Relaxed crystal structures

AuPO4 (C2/c), relaxed in HSE06:
{"group": "C2/c", "cell": {"a": 7.68, "b": 6.018, "c": 7.702, "beta": 98.36}, "sites": [["Au", "4c", 0.25, 0.25, 0], ["P", "4e", 0, 0.0708, 0.25], ["O", "8f", 0.0246, 0.216, 0.0904], ["O", "8f", 0.1696, 0.0672, 0.792]]}

Lu2AuO2F3 (R-3m), relaxed in HSE06:
{"group": "R-3m", "cell": {"a": 3.701, "c": 30.066}, "sites": [["Au", "3a", 0, 0, 0], ["O", "6c", 0, 0, 0.0668], ["Lu", "6c", 0, 0, 0.429], ["F", "6c", 0, 0, 0.2165], ["F", "3b", 0, 0, 0.5]]}

LiTl2AuF6 (I4/mmm), relaxed in HSE06:
{"group": "I4/mmm", "cell": {"a": 5.84, "c": 9.585}, "sites": [["Au", "2a", 0, 0, 0], ["Li", "2b", 0, 0, 0.5], ["Tl", "4d", 0, 0.5, 0.25], ["F", "8h", 0.2326, 0.2326, 0], ["F", "4e", 0, 0, 0.3021]]}

TlAuF4 (I4/mcm), relaxed in HSE06:
{"group": "I4/mcm", "cell": {"a": 6.346, "c": 11.943}, "sites": [["Tl", "4a", 0, 0, 0.25], ["Au", "4d", 0, 0.5, 0], ["F", "16l", 0.1523, 0.6523, 0.1132]]}

AgAuF4 (P4/mcc), relaxed in HSE06:
{"group": "P4/mcc", "cell": {"a": 5.475, "c": 6.699}, "sites": [["Au", "2b", 0, 0, 0], ["Ag", "2c", 0.5, 0.5, 0.25], ["F", "8m", 0.2838, 0.2058, 0]]}

Lu2AuO2F3 (C2/m), relaxed in HSE06:
{"group": "C2/m", "cell": {"a": 11.632, "b": 3.65, "c": 5.88, "beta": 109.66}, "sites": [["Au", "2d", 0, 0.5, 0.5], ["Lu", "4i", 0.1901, 0, 0.2315], ["O", "4i", 0.3462, 0, 0.5856], ["F", "4i", 0.2126, 0, 0.858], ["F", "2a", 0, 0, 0]]}

La2AuO2F3 (C2/m), relaxed in HSE06:
{"group": "C2/m", "cell": {"a": 11.901, "b": 3.997, "c": 6.427, "beta": 105.96}, "sites": [["Au", "2d", 0, 0.5, 0.5], ["La", "4i", 0.1885, 0, 0.2371], ["O", "4i", 0.3465, 0, 0.5734], ["F", "4i", 0.2191, 0, 0.8678], ["F", "2a", 0, 0, 0]]}

La2AuO2F3 (P-3m1), relaxed in HSE06:
{"group": "P-3m1", "cell": {"a": 3.995, "c": 9.339}, "sites": [["Au", "1a", 0, 0, 0], ["O", "2c", 0, 0, 0.2137], ["La", "2d", "1/3", "2/3", 0.318], ["F", "2d", "1/3", "2/3", 0.6053], ["F", "1b", 0, 0, 0.5]]}

AuF2 (C2/m), relaxed in HSE06:
{"group": "C2/m", "cell": {"a": 7.018, "b": 7.306, "c": 7.4, "beta": 142.92}, "sites": [["Au", "2a", 0, 0, 0], ["Au", "2c", 0, 0, 0.5], ["F", "4g", 0, 0.262, 0], ["F", "4i", 0.2038, 0, 0.3892]]}

Lu2AuS2F3 (R-3m), relaxed in HSE06:
{"group": "R-3m", "cell": {"a": 3.924, "c": 35.051}, "sites": [["Au", "3a", 0, 0, 0], ["S", "6c", 0, 0, 0.0654], ["Lu", "6c", 0, 0, 0.4393], ["F", "6c", 0, 0, 0.2105], ["F", "3b", 0, 0, 0.5]]}

RbAuF4 (I4/mcm), relaxed in HSE06:
{"group": "I4/mcm", "cell": {"a": 6.345, "c": 11.896}, "sites": [["Rb", "4a", 0, 0, 0.25], ["Au", "4d", 0, 0.5, 0], ["F", "16l", 0.152, 0.652, 0.1136]]}
